Relaxed surfaces of Co2V2O7 (P21/c)

Miller indices refer to the conventional cell with roughly a = 6.6 Å, b = 8.3 Å, c = 9.4 Å, beta = 100.3°. A slab's termination, or an adsorbate's site, needn't be the most stable one. Unless it was free, the lattice is the bulk crystal's, which may come from another functional.

A (010) slab with OH added as an adsorbate (8 Co, 1 H, 29 O and 8 V atoms, net moment 1 μB), relaxed in r2SCAN with the first 11 atoms held:
46
Lattice="6.5711 0 0 1.6915 9.2461 0 0 0 24.9736" pbc="T T F"
O 2.682 3.409 5.702
V 2.979 3.455 7.25
O 4.694 3.61 7.622
O 2.789 1.736 7.991
O 6.049 6.367 7.964
O 6.888 8.997 8.032
O 1.802 4.451 8.084
Co 6.356 4.441 8.191
Co 4.905 1.659 8.278
O 6.722 2.295 8.562
V 6.706 7.579 8.897
V 1.574 1.775 9.309
O 1.616 6.996 9.607
O 1.339 0.306 10.14
Co 1.869 4.976 10.09
O 3.825 5.524 10.112
Co 3.481 7.533 10.145
O 4.624 1.399 10.22
O 6.438 4.62 10.198
O 5.488 8.06 10.244
O 2.108 2.987 10.402
V 5.039 4.879 11.157
V 4.231 0.257 11.337
O 2.923 7.601 12.04
O 4.613 3.437 12.228
O 5.394 6.052 12.247
Co 0.993 0.382 12.299
O 2.964 0.927 12.295
Co 2.617 2.913 12.304
O 2.198 4.938 12.325
O 5.58 0.01 12.364
O 0.751 2.404 12.812
V 2.418 6.404 13.151
V 5.851 2.949 13.554
O 7.581 6.933 13.945
Co 5.762 6.274 14.147
O 2.714 9.174 14.283
O 6.036 4.372 14.419
O 5.219 1.729 14.485
O 3.636 6.388 14.471
O 5.486 8.304 14.528
Co 7.295 9.006 14.6
V 3.861 8.147 15.09
O 7.478 8.741 16.34
O 3.691 8.272 16.668
H 1.786 8.76 16.762

A (010) slab with OH added as an adsorbate (8 Co, 1 H, 29 O and 8 V atoms, net moment 1 μB), relaxed in r2SCAN with the first 11 atoms held:
46
Lattice="6.5711 0 0 1.6915 9.2461 0 0 0 24.9736" pbc="T T F"
O 2.682 3.409 5.702
V 2.979 3.455 7.25
O 4.694 3.61 7.622
O 2.789 1.736 7.991
O 6.049 6.367 7.964
O 6.888 8.997 8.032
O 1.802 4.451 8.084
Co 6.356 4.441 8.191
Co 4.905 1.659 8.278
O 6.722 2.295 8.562
V 6.706 7.579 8.897
V 1.573 1.773 9.308
O 1.615 6.998 9.606
O 1.333 0.304 10.136
Co 1.875 4.976 10.088
O 3.829 5.526 10.084
Co 3.481 7.532 10.143
O 4.666 1.367 10.24
O 6.444 4.628 10.2
O 5.489 8.06 10.25
O 2.117 2.981 10.394
V 5.032 4.881 11.144
V 4.23 0.241 11.352
O 2.934 7.616 12.036
O 4.624 3.433 12.207
O 5.366 6.058 12.237
Co 0.986 0.387 12.299
O 2.962 0.928 12.273
Co 2.628 2.92 12.299
O 2.248 4.931 12.301
O 7.26 9.237 12.433
O 0.766 2.398 12.797
V 2.452 6.396 13.14
V 5.868 2.969 13.541
O 7.59 6.877 13.886
Co 5.758 6.295 14.133
O 2.652 9.16 14.29
O 6.046 4.395 14.403
O 5.483 8.351 14.416
Co 7.281 9.001 14.424
O 5.237 1.763 14.473
O 3.653 6.413 14.481
V 3.883 8.184 15.073
O 7.341 8.675 16.126
H 8.197 8.941 16.503
O 3.77 8.307 16.648

A (010) slab with O added as an adsorbate (8 Co, 29 O and 8 V atoms), relaxed in r2SCAN with the first 11 atoms held:
45
Lattice="6.5711 0 0 1.6915 9.2461 0 0 0 24.9736" pbc="T T F"
O 2.682 3.409 5.702
V 2.979 3.455 7.25
O 4.694 3.61 7.622
O 2.789 1.736 7.991
O 6.049 6.367 7.964
O 6.888 8.997 8.032
O 1.802 4.451 8.084
Co 6.356 4.441 8.191
Co 4.905 1.659 8.278
O 6.722 2.295 8.562
V 6.706 7.579 8.897
V 1.579 1.787 9.315
O 1.613 6.995 9.609
O 1.36 0.314 10.135
Co 1.88 4.968 10.105
O 3.829 5.519 10.139
Co 3.469 7.519 10.148
O 4.529 1.427 10.195
O 6.444 4.637 10.209
O 5.464 8.048 10.225
O 2.098 2.987 10.431
V 5.051 4.884 11.188
V 4.173 0.257 11.291
O 2.951 7.632 12.041
O 4.64 3.416 12.232
Co 0.988 0.366 12.289
O 2.961 0.882 12.348
Co 2.627 2.91 12.345
O 5.409 6.035 12.296
O 7.257 9.241 12.262
O 2.268 4.932 12.38
O 0.753 2.345 12.834
V 2.468 6.428 13.175
V 5.854 2.929 13.569
O 7.586 6.933 13.877
Co 5.777 6.245 14.245
O 2.555 9.048 14.35
Co 7.109 9.046 14.274
O 6.045 4.339 14.444
O 5.167 1.72 14.483
O 3.682 6.47 14.467
O 5.667 8.101 15.102
O 1.635 0.583 15.296
V 3.946 8.11 15.455
O 3.684 7.689 16.946

A (010) slab with O added as an adsorbate (8 Co, 29 O and 8 V atoms), relaxed in r2SCAN with the first 11 atoms held:
45
Lattice="6.5711 0 0 1.6915 9.2461 0 0 0 24.9736" pbc="T T F"
O 2.682 3.409 5.702
V 2.979 3.455 7.25
O 4.694 3.61 7.622
O 2.789 1.736 7.991
O 6.049 6.367 7.964
O 6.888 8.997 8.032
O 1.802 4.451 8.084
Co 6.356 4.441 8.191
Co 4.905 1.659 8.278
O 6.722 2.295 8.562
V 6.706 7.579 8.897
V 1.574 1.775 9.309
O 1.615 6.998 9.606
O 1.332 0.306 10.138
Co 1.874 4.976 10.089
O 3.826 5.527 10.091
Co 3.48 7.534 10.141
O 4.669 1.368 10.238
O 6.444 4.625 10.196
O 5.489 8.061 10.249
O 2.116 2.984 10.397
V 5.036 4.884 11.144
V 4.236 0.242 11.352
O 2.927 7.606 12.034
O 4.618 3.44 12.206
O 5.381 6.06 12.233
Co 0.991 0.385 12.29
O 2.966 0.935 12.269
Co 2.622 2.923 12.303
O 2.23 4.934 12.321
O 7.266 9.233 12.427
O 0.757 2.399 12.792
V 2.446 6.401 13.152
V 5.859 2.963 13.538
O 7.594 6.895 13.928
Co 5.764 6.284 14.129
O 2.67 9.171 14.263
O 6.042 4.39 14.4
O 5.488 8.34 14.366
O 5.208 1.76 14.461
O 3.659 6.414 14.477
Co 7.29 8.994 14.466
V 3.895 8.192 15.06
O 7.388 8.791 16.038
O 3.87 8.312 16.628

A (010) slab with O2H added as an adsorbate (8 Co, 1 H, 30 O and 8 V atoms, net moment 1 μB), relaxed in r2SCAN with the first 11 atoms held:
47
Lattice="6.5711 0 0 1.6915 9.2461 0 0 0 24.9736" pbc="T T F"
O 2.682 3.409 5.702
V 2.979 3.455 7.25
O 4.694 3.61 7.622
O 2.789 1.736 7.991
O 6.049 6.367 7.964
O 6.888 8.997 8.032
O 1.802 4.451 8.084
Co 6.356 4.441 8.191
Co 4.905 1.659 8.278
O 6.722 2.295 8.562
V 6.706 7.579 8.897
V 1.574 1.774 9.31
O 1.613 6.996 9.607
O 1.342 0.306 10.139
Co 1.871 4.974 10.094
O 3.828 5.532 10.11
Co 3.476 7.538 10.142
O 4.631 1.396 10.23
O 6.439 4.622 10.198
O 5.487 8.062 10.243
O 2.111 2.982 10.403
V 5.042 4.892 11.158
V 4.226 0.251 11.336
O 2.921 7.608 12.035
O 4.616 3.451 12.227
O 5.403 6.067 12.246
Co 1 0.362 12.333
O 2.967 0.913 12.303
Co 2.618 2.911 12.305
O 2.188 4.933 12.305
O 7.26 9.237 12.387
O 0.759 2.374 12.823
V 2.416 6.396 13.139
V 5.861 2.968 13.551
O 7.595 6.913 13.947
Co 5.776 6.278 14.152
O 2.698 9.098 14.332
O 6.063 4.387 14.418
O 3.642 6.353 14.449
Co 7.258 9.061 14.437
O 5.204 1.778 14.491
O 5.5 8.259 14.65
V 3.849 8.078 15.14
O 7.377 9.155 16.313
O 3.592 8.049 16.723
O 7.497 7.955 16.92
H 1.908 7.891 17.082

A (010) slab with O2H added as an adsorbate (8 Co, 1 H, 30 O and 8 V atoms, net moment 1 μB), relaxed in r2SCAN with the first 11 atoms held:
47
Lattice="6.5711 0 0 1.6915 9.2461 0 0 0 24.9736" pbc="T T F"
O 2.682 3.409 5.702
V 2.979 3.455 7.25
O 4.694 3.61 7.622
O 2.789 1.736 7.991
O 6.049 6.367 7.964
O 6.888 8.997 8.032
O 1.802 4.451 8.084
Co 6.356 4.441 8.191
Co 4.905 1.659 8.278
O 6.722 2.295 8.562
V 6.706 7.579 8.897
V 1.574 1.774 9.31
O 1.613 6.997 9.611
O 1.338 0.306 10.14
Co 1.871 4.976 10.089
O 3.822 5.527 10.098
O 4.646 1.388 10.228
O 6.44 4.621 10.195
Co 3.478 7.536 10.154
O 5.49 8.064 10.248
O 2.109 2.986 10.402
V 5.035 4.881 11.144
V 4.235 0.254 11.342
O 2.926 7.6 12.051
O 4.616 3.442 12.212
O 5.386 6.059 12.231
Co 1.005 0.375 12.318
O 2.968 0.936 12.278
Co 2.617 2.919 12.307
O 2.219 4.935 12.329
O 5.586 0.004 12.393
O 0.755 2.388 12.818
V 2.438 6.395 13.167
V 5.853 2.964 13.548
O 7.597 6.892 13.959
Co 5.774 6.27 14.12
O 2.69 9.137 14.31
O 6.044 4.385 14.417
O 5.463 8.34 14.355
Co 7.273 9.036 14.434
O 5.187 1.767 14.469
O 3.66 6.386 14.493
V 3.909 8.154 15.065
O 7.394 8.765 16.185
O 4.013 8.311 16.657
O 4.818 0.233 16.95
H 5.7 8.912 17.003

A (010) slab with OH added as an adsorbate (8 Co, 1 H, 29 O and 8 V atoms, net moment 1 μB), relaxed in r2SCAN with the first 11 atoms held:
46
Lattice="6.5711 0 0 1.6915 9.2461 0 0 0 24.9736" pbc="T T F"
O 2.682 3.409 5.702
V 2.979 3.455 7.25
O 4.694 3.61 7.622
O 2.789 1.736 7.991
O 6.049 6.367 7.964
O 6.888 8.997 8.032
O 1.802 4.451 8.084
Co 6.356 4.441 8.191
Co 4.905 1.659 8.278
O 6.722 2.295 8.562
V 6.706 7.579 8.897
V 1.578 1.775 9.31
O 1.616 6.993 9.605
O 1.376 0.3 10.127
Co 1.875 4.974 10.113
Co 3.465 7.53 10.148
O 4.519 1.418 10.177
O 6.44 4.677 10.248
O 3.841 5.529 10.178
O 5.472 8.029 10.233
O 2.094 2.985 10.409
V 5.058 4.92 11.234
V 4.18 0.253 11.281
O 2.961 7.584 12.048
O 5.598 0.007 12.209
O 4.627 3.412 12.198
O 2.976 0.905 12.333
Co 2.616 2.896 12.306
O 2.192 4.896 12.314
Co 1.033 0.31 12.356
O 5.352 6.029 12.435
O 0.754 2.319 12.804
V 2.382 6.377 13.139
V 5.853 2.895 13.517
O 7.496 6.915 13.784
Co 7.153 9.005 14.207
Co 5.736 6.192 14.34
O 6.07 4.312 14.38
O 2.589 9.04 14.36
O 5.193 1.698 14.459
O 3.489 6.314 14.531
O 5.443 8.227 14.563
V 3.792 8.055 15.169
O 5.967 6.224 16.064
H 6.086 5.298 16.324
O 3.613 8.183 16.728

A (010) slab with OH added as an adsorbate (8 Co, 1 H, 29 O and 8 V atoms, net moment 3 μB), relaxed in r2SCAN with the first 11 atoms held:
46
Lattice="6.5711 0 0 1.6915 9.2461 0 0 0 24.9736" pbc="T T F"
O 2.682 3.409 5.702
V 2.979 3.455 7.25
O 4.694 3.61 7.622
O 2.789 1.736 7.991
O 6.049 6.367 7.964
O 6.888 8.997 8.032
O 1.802 4.451 8.084
Co 6.356 4.441 8.191
Co 4.905 1.659 8.278
O 6.722 2.295 8.562
V 6.706 7.579 8.897
V 1.577 1.776 9.312
O 1.614 6.996 9.607
O 1.368 0.305 10.141
Co 1.881 4.975 10.099
O 4.536 1.419 10.187
O 6.448 4.668 10.226
O 3.838 5.539 10.161
Co 3.462 7.533 10.167
O 5.472 8.044 10.233
O 2.097 2.987 10.411
V 5.066 4.93 11.211
V 4.191 0.255 11.291
O 2.911 7.565 12.064
O 5.604 0.006 12.232
O 4.642 3.432 12.204
O 2.975 0.911 12.33
Co 2.631 2.897 12.307
O 2.221 4.9 12.337
Co 1.034 0.313 12.369
O 5.397 6.068 12.356
O 0.768 2.352 12.837
V 2.386 6.361 13.178
V 5.866 2.953 13.534
O 7.501 6.828 13.907
Co 7.185 9.044 14.233
O 6.032 4.411 14.347
Co 5.714 6.283 14.283
O 2.614 8.988 14.366
O 5.218 1.747 14.482
O 3.598 6.297 14.511
O 5.458 8.238 14.455
V 3.846 8.045 15.189
O 5.845 6.384 16.062
H 5.891 5.475 16.387
O 3.679 8.282 16.735

A (010) slab with OH added as an adsorbate (8 Co, 1 H, 29 O and 8 V atoms, net moment 1 μB), relaxed in r2SCAN with the first 11 atoms held:
46
Lattice="6.5711 0 0 1.6915 9.2461 0 0 0 24.9736" pbc="T T F"
O 2.682 3.409 5.702
V 2.979 3.455 7.25
O 4.694 3.61 7.622
O 2.789 1.736 7.991
O 6.049 6.367 7.964
O 6.888 8.997 8.032
O 1.802 4.451 8.084
Co 6.356 4.441 8.191
Co 4.905 1.659 8.278
O 6.722 2.295 8.562
V 6.706 7.579 8.897
V 1.579 1.779 9.311
O 1.616 6.995 9.605
O 1.375 0.302 10.13
Co 1.878 4.974 10.109
O 4.524 1.42 10.179
O 6.443 4.685 10.246
O 3.835 5.53 10.191
Co 3.462 7.53 10.15
O 5.468 8.026 10.229
O 2.099 2.992 10.408
V 5.061 4.924 11.24
V 4.183 0.249 11.278
O 2.938 7.573 12.051
O 4.628 3.423 12.201
O 7.282 9.241 12.214
Co 1.026 0.31 12.334
O 2.982 0.893 12.333
Co 2.626 2.893 12.305
O 2.204 4.901 12.36
O 5.37 6.031 12.431
O 0.768 2.293 12.769
V 2.385 6.385 13.166
V 5.875 2.879 13.497
O 7.501 6.923 13.846
Co 7.157 9.045 14.225
O 6.157 4.266 14.342
O 2.587 9.076 14.344
Co 5.747 6.246 14.418
O 5.197 1.712 14.473
O 3.535 6.365 14.533
O 5.444 8.283 14.649
V 3.775 8.118 15.191
O 5.893 6.091 16.189
H 5.906 5.182 16.519
O 3.56 8.227 16.748

A (010) slab with O added as an adsorbate (8 Co, 29 O and 8 V atoms), relaxed in r2SCAN with the first 11 atoms held:
45
Lattice="6.5711 0 0 1.6915 9.2461 0 0 0 24.9736" pbc="T T F"
O 2.682 3.409 5.702
V 2.979 3.455 7.25
O 4.694 3.61 7.622
O 2.789 1.736 7.991
O 6.049 6.367 7.964
O 6.888 8.997 8.032
O 1.802 4.451 8.084
Co 6.356 4.441 8.191
Co 4.905 1.659 8.278
O 6.722 2.295 8.562
V 6.706 7.579 8.897
V 1.578 1.776 9.309
O 1.615 6.993 9.608
O 1.374 0.3 10.129
Co 1.876 4.975 10.115
O 4.522 1.414 10.176
O 3.841 5.536 10.195
Co 3.459 7.532 10.156
O 5.465 8.024 10.228
O 6.442 4.689 10.251
O 2.097 2.989 10.405
V 5.066 4.938 11.246
V 4.18 0.246 11.276
O 2.937 7.571 12.059
O 4.624 3.425 12.178
O 7.288 9.234 12.202
Co 1.03 0.305 12.343
O 2.98 0.9 12.327
Co 2.621 2.895 12.301
O 2.187 4.897 12.337
O 5.363 6.049 12.447
O 0.763 2.292 12.767
V 2.378 6.372 13.164
V 5.865 2.881 13.483
O 7.501 6.908 13.849
Co 7.157 9.024 14.202
O 6.12 4.298 14.295
O 5.187 1.704 14.446
Co 5.732 6.204 14.388
O 2.581 9.054 14.359
O 3.522 6.325 14.533
O 5.434 8.271 14.533
V 3.796 8.082 15.158
O 5.937 6.177 15.966
O 3.656 8.197 16.722

A (010) slab with O2H added as an adsorbate (8 Co, 1 H, 30 O and 8 V atoms, net moment 1 μB), relaxed in r2SCAN with the first 11 atoms held:
47
Lattice="6.5711 0 0 1.6915 9.2461 0 0 0 24.9736" pbc="T T F"
O 2.682 3.409 5.702
V 2.979 3.455 7.25
O 4.694 3.61 7.622
O 2.789 1.736 7.991
O 6.049 6.367 7.964
O 6.888 8.997 8.032
O 1.802 4.451 8.084
Co 6.356 4.441 8.191
Co 4.905 1.659 8.278
O 6.722 2.295 8.562
V 6.706 7.579 8.897
V 1.579 1.779 9.311
O 1.615 6.997 9.607
O 1.372 0.303 10.133
Co 1.878 4.975 10.109
O 4.529 1.417 10.181
O 6.445 4.685 10.243
O 3.836 5.538 10.188
Co 3.462 7.532 10.151
O 5.466 8.029 10.229
O 2.102 2.991 10.407
V 5.065 4.932 11.239
V 4.182 0.247 11.28
O 2.932 7.575 12.054
O 4.628 3.425 12.192
O 7.281 9.231 12.219
Co 1.024 0.315 12.337
O 2.98 0.894 12.333
Co 2.629 2.896 12.304
O 2.204 4.904 12.356
O 5.378 6.044 12.42
O 0.768 2.301 12.769
V 2.399 6.381 13.17
V 5.873 2.889 13.493
O 7.53 6.912 13.885
Co 7.155 9.044 14.226
O 6.136 4.293 14.324
Co 5.763 6.196 14.383
O 2.587 9.069 14.351
O 5.196 1.717 14.464
O 3.584 6.35 14.524
O 5.448 8.31 14.686
V 3.785 8.099 15.174
O 6.06 6.197 16.172
O 7.218 5.569 16.547
H 1.252 6.309 16.743
O 3.505 8.082 16.736

A (010) slab with O2H added as an adsorbate (8 Co, 1 H, 30 O and 8 V atoms, net moment 1 μB), relaxed in r2SCAN with the first 11 atoms held:
47
Lattice="6.5711 0 0 1.6915 9.2461 0 0 0 24.9736" pbc="T T F"
O 2.682 3.409 5.702
V 2.979 3.455 7.25
O 4.694 3.61 7.622
O 2.789 1.736 7.991
O 6.049 6.367 7.964
O 6.888 8.997 8.032
O 1.802 4.451 8.084
Co 6.356 4.441 8.191
Co 4.905 1.659 8.278
O 6.722 2.295 8.562
V 6.706 7.579 8.897
V 1.578 1.78 9.312
O 1.613 6.996 9.609
O 1.369 0.307 10.135
Co 1.877 4.974 10.104
O 4.542 1.427 10.191
O 6.446 4.655 10.221
O 3.829 5.533 10.17
Co 3.465 7.529 10.153
O 5.469 8.043 10.231
O 2.1 2.99 10.416
V 5.061 4.905 11.211
V 4.187 0.256 11.287
O 2.939 7.586 12.053
O 4.635 3.426 12.242
O 7.277 9.237 12.239
Co 1.024 0.324 12.346
O 2.977 0.905 12.335
Co 2.627 2.904 12.311
O 2.218 4.91 12.376
O 5.414 6.02 12.358
O 0.755 2.329 12.807
V 2.409 6.398 13.178
V 5.866 2.902 13.533
O 7.538 6.915 13.897
Co 5.73 6.251 14.343
Co 7.184 9.03 14.254
O 2.607 9.092 14.353
O 5.206 1.712 14.471
O 6.133 4.276 14.481
O 3.612 6.386 14.51
O 5.48 8.337 14.779
V 3.803 8.133 15.208
H 6.418 4.436 15.996
O 6.041 6.182 16.393
O 6.506 5.03 16.829
O 3.535 8.143 16.764

A (010) slab with O2H added as an adsorbate (8 Co, 1 H, 30 O and 8 V atoms, net moment 1 μB), relaxed in r2SCAN with the first 11 atoms held:
47
Lattice="6.5711 0 0 1.6915 9.2461 0 0 0 24.9736" pbc="T T F"
O 2.682 3.409 5.702
V 2.979 3.455 7.25
O 4.694 3.61 7.622
O 2.789 1.736 7.991
O 6.049 6.367 7.964
O 6.888 8.997 8.032
O 1.802 4.451 8.084
Co 6.356 4.441 8.191
Co 4.905 1.659 8.278
O 6.722 2.295 8.562
V 6.706 7.579 8.897
V 1.578 1.779 9.311
O 1.613 6.995 9.611
O 1.368 0.306 10.133
Co 1.876 4.974 10.108
O 4.535 1.425 10.187
O 6.443 4.658 10.225
O 3.833 5.533 10.174
Co 3.464 7.531 10.152
O 5.468 8.04 10.229
O 2.096 2.989 10.415
V 5.06 4.908 11.215
V 4.184 0.255 11.284
O 2.953 7.587 12.056
O 4.629 3.421 12.225
O 7.278 9.241 12.23
Co 1.024 0.322 12.348
O 2.974 0.904 12.333
Co 2.618 2.901 12.312
O 2.214 4.907 12.364
O 5.407 6.025 12.369
O 0.75 2.328 12.813
V 2.411 6.393 13.171
V 5.85 2.894 13.529
O 7.538 6.919 13.869
Co 7.174 9.026 14.244
Co 5.747 6.241 14.351
O 2.598 9.087 14.354
O 5.184 1.703 14.466
O 6.084 4.273 14.464
O 3.583 6.37 14.527
O 5.465 8.306 14.725
V 3.79 8.121 15.202
H 6.069 4.389 16.152
O 6.03 6.22 16.274
O 3.547 8.172 16.759
O 6.064 5.041 16.909

A (010) slab (8 Co, 28 O and 8 V atoms), relaxed in r2SCAN with the first 11 atoms held:
44
Lattice="6.5711 0 0 1.6915 9.2461 0 0 0 24.9736" pbc="T T F"
O 2.682 3.409 5.702
V 2.979 3.455 7.25
O 4.694 3.61 7.622
O 2.789 1.736 7.991
O 6.049 6.367 7.964
O 6.888 8.997 8.032
O 1.802 4.451 8.084
Co 6.356 4.441 8.191
Co 4.905 1.659 8.278
O 6.722 2.295 8.562
V 6.706 7.579 8.897
V 1.577 1.78 9.314
O 1.612 6.998 9.613
O 1.365 0.312 10.143
Co 1.871 4.973 10.099
O 3.825 5.524 10.131
O 4.55 1.433 10.199
O 6.438 4.633 10.206
Co 3.47 7.531 10.154
O 5.475 8.058 10.232
O 2.098 2.987 10.422
V 5.045 4.887 11.178
V 4.197 0.265 11.297
O 2.945 7.609 12.055
O 4.631 3.434 12.241
O 5.59 0.009 12.268
O 2.98 0.903 12.344
Co 2.625 2.91 12.323
O 2.215 4.934 12.338
O 5.399 6.056 12.275
Co 1.025 0.351 12.374
O 0.767 2.375 12.862
V 2.424 6.404 13.163
V 5.861 2.957 13.578
O 7.569 6.919 13.914
Co 5.75 6.285 14.197
Co 7.202 9.066 14.284
O 6.042 4.376 14.441
O 2.648 9.075 14.391
O 5.206 1.745 14.511
O 3.636 6.362 14.486
O 5.541 8.235 14.852
V 3.826 8.082 15.227
O 3.532 8.038 16.776
